Relaxed crystal structures

Ni7UO2(BO4)2(BO3)2 (Pnnm), relaxed in r2SCAN+U:
{"group": "Pnnm", "cell": {"a": 4.503, "b": 20.23, "c": 5.867}, "sites": [["Ni", "2a", 0, 0, 0], ["Ni", "4g", 0.5, 0.2364, 0], ["Ni", "8h", 0.0032, 0.8706, 0.2516], ["U", "2c", 0, 0.5, 0], ["B", "4g", 0.0412, 0.3067, 0], ["B", "4g", 0.4317, 0.0879, 0], ["O", "4g", 0.2534, 0.9141, 0], ["O", "4g", 0.2517, 0.6749, 0], ["O", "4g", 0.2799, 0.1521, 0], ["O", "4g", 0.29, 0.4305, 0], ["O", "8h", 0.2022, 0.2949, 0.1988], ["O", "8h", 0.2065, 0.5511, 0.2951]]}
